Relaxed structures: CsTiO6I

One point defect at a time was put into CsTiO6I: O vacancy; Ar interstitial. The perfect cell has 27 atoms. Its lattice was held, and the atoms relaxed.

CsTiO6I (P312), relaxed in r2SCAN+D3(BJ)-ATM:
{"group": "P312", "cell": {"a": 5.175, "c": 6.729}, "sites": [["Cs", "1a", 0, 0, 0], ["I", "1f", "2/3", "1/3", 0.5], ["O", "6l", 0.3955, 0.0122, 0.66], ["Ti", "1d", "1/3", "2/3", 0.5]]}

A neutral O vacancy in CsTiO6I (P312), 27-atom cell, relaxed in HSE06:
26
Lattice="5.1743 0 6.7994 -2.5871 4.481 6.7994 -2.5871 -4.481 6.7994" pbc="T T T"
O -0.85 -1.693 4.473
O -1.077 1.77 4.51
Cs -2.529 -4.433 6.835
Cs -0.151 -0.198 6.872
O 1.193 1.521 8.886
O -1.711 2.626 8.948
O -2.058 0.06 9.129
O -1.531 -2.653 9.197
O 0.981 -1.915 9.247
O 3.273 0.007 9.217
Ti 0.083 2.749 9.696
Ti -2.586 -1.444 10.241
I -2.592 1.519 10.183
I 2.654 1.47 10.158
I -0.05 -2.939 10.374
Ti 2.588 -1.516 10.412
O 1.568 2.714 11.024
O -0.998 1.821 11.111
O -3.115 0.137 11.316
O 1.991 0.132 11.281
O -1.02 -1.639 11.366
O 1.582 -2.503 11.56
Cs -0.01 0.128 13.613
O 0.99 -1.784 15.909
O -2.211 -0.133 15.856
O 0.98 1.67 16.057

A neutral O vacancy in CsTiO6I (P312), 27-atom cell, relaxed in PBEsol:
26
Lattice="5.1916 0 6.6883 -2.5958 4.4961 6.6883 -2.5958 -4.4961 6.6883" pbc="T T T"
O -0.862 -1.693 4.433
O -1.071 1.777 4.488
Cs -2.541 -4.439 6.718
Cs -0.158 -0.182 6.76
O 1.183 1.534 8.701
O -1.694 2.649 8.77
O -2.06 0.045 8.95
O -1.541 -2.643 8.991
O 1.007 -1.901 9.048
O 3.282 -0.003 9.043
Ti 0.086 2.751 9.534
I -2.602 1.522 10.015
I 2.664 1.476 10.006
Ti -2.585 -1.453 10.095
I -0.04 -2.964 10.173
Ti 2.595 -1.52 10.243
O 1.545 2.725 10.889
O -0.98 1.827 10.957
O 1.992 0.115 11.142
O -1.05 -1.669 11.226
O -3.13 0.127 11.169
O 1.592 -2.522 11.399
Cs -0.019 0.102 13.391
O 0.994 -1.774 15.636
O -2.206 -0.114 15.572
O 0.976 1.686 15.753

A neutral O vacancy in CsTiO6I (P312), 27-atom cell, relaxed in r2SCAN:
26
Lattice="5.1853 0 6.7745 -2.5926 4.4906 6.7745 -2.5926 -4.4906 6.7745" pbc="T T T"
O -0.857 -1.691 4.47
O -1.075 1.772 4.515
Cs -2.536 -4.449 6.8
Cs -0.134 -0.198 6.842
O 1.182 1.526 8.845
O -1.71 2.651 8.913
O -1.541 -2.665 9.139
O -2.054 0.062 9.084
O 0.982 -1.915 9.2
O 3.277 0.006 9.174
Ti 0.086 2.761 9.664
I -2.598 1.524 10.148
I 2.66 1.475 10.129
Ti -2.585 -1.447 10.208
I -0.052 -2.97 10.323
Ti 2.586 -1.521 10.374
O 1.565 2.73 11.003
O -0.991 1.824 11.086
O -1.029 -1.651 11.334
O -3.126 0.136 11.29
O 1.986 0.129 11.258
O 1.585 -2.525 11.53
Cs -0.012 0.122 13.561
O 0.986 -1.779 15.846
O -2.197 -0.114 15.773
O 0.979 1.674 15.984

A neutral O vacancy in CsTiO6I (P312), 27-atom cell, relaxed in r2SCAN+D3(BJ)-ATM:
26
Lattice="5.1755 0 6.7288 -2.5877 4.4821 6.7288 -2.5877 -4.4821 6.7288" pbc="T T T"
O -0.86 -1.687 4.447
O -1.073 1.768 4.494
Cs -2.536 -4.447 6.749
Cs -0.11 -0.199 6.789
O 1.178 1.524 8.78
O -1.708 2.653 8.85
O -2.043 0.064 9.016
O -1.541 -2.666 9.071
O 0.977 -1.913 9.134
O 3.27 0.005 9.107
Ti 0.086 2.76 9.597
Ti -2.578 -1.446 10.135
I -2.593 1.522 10.082
I 2.655 1.473 10.063
I -0.052 -2.972 10.257
Ti 2.577 -1.519 10.303
O 1.562 2.731 10.937
O -0.988 1.826 11.021
O -3.118 0.135 11.222
O 1.978 0.128 11.189
O -1.028 -1.653 11.267
O 1.577 -2.527 11.46
Cs -0.014 0.128 13.469
O 0.984 -1.774 15.733
O -2.186 -0.11 15.654
O 0.976 1.669 15.87

A neutral Ar interstitial in CsTiO6I (P312), 27-atom cell, relaxed in HSE06:
{"group": "R32", "cell": {"a": 8.962, "c": 20.398}, "sites": [["Ar", "3b", 0, 0, 0.5], ["Cs", "9e", 0, 0.6341, 0.5], ["I", "9d", 0, 0.3328, 0], ["O", "18f", 0.0686, 0.2068, 0.9471], ["O", "18f", 0.073, 0.2123, 0.2794], ["O", "18f", 0.0784, 0.211, 0.6175], ["Ti", "3a", 0, 0, 0], ["Ti", "6c", 0, 0, 0.3304]]}

A neutral Ar interstitial in CsTiO6I (P312), 27-atom cell, relaxed in PBEsol:
{"group": "R32", "cell": {"a": 8.992, "c": 20.065}, "sites": [["Ar", "3b", 0, 0, 0.5], ["Cs", "9e", 0, 0.6386, 0.5], ["I", "9d", 0, 0.3325, 0], ["O", "18f", 0.0682, 0.205, 0.9452], ["O", "18f", 0.0733, 0.2115, 0.2771], ["O", "18f", 0.079, 0.2093, 0.6164], ["Ti", "3a", 0, 0, 0], ["Ti", "6c", 0, 0, 0.3287]]}

A neutral Ar interstitial in CsTiO6I (P312), 27-atom cell, relaxed in r2SCAN:
{"group": "R32", "cell": {"a": 8.981, "c": 20.324}, "sites": [["Ar", "3b", 0, 0, 0.5], ["Cs", "9e", 0, 0.6357, 0.5], ["I", "9d", 0, 0.3326, 0], ["O", "18f", 0.0692, 0.2067, 0.9464], ["O", "18f", 0.0737, 0.2125, 0.2786], ["O", "18f", 0.0793, 0.211, 0.6169], ["Ti", "3a", 0, 0, 0], ["Ti", "6c", 0, 0, 0.33]]}

A neutral Ar interstitial in CsTiO6I (P312), 27-atom cell, relaxed in r2SCAN+D3(BJ)-ATM:
{"group": "R32", "cell": {"a": 8.964, "c": 20.187}, "sites": [["Ar", "3b", 0, 0, 0.5], ["Cs", "9e", 0, 0.6363, 0.5], ["I", "9d", 0, 0.3325, 0], ["O", "18f", 0.069, 0.2065, 0.946], ["O", "18f", 0.074, 0.2129, 0.2781], ["O", "18f", 0.0801, 0.2112, 0.6169], ["Ti", "3a", 0, 0, 0], ["Ti", "6c", 0, 0, 0.3296]]}
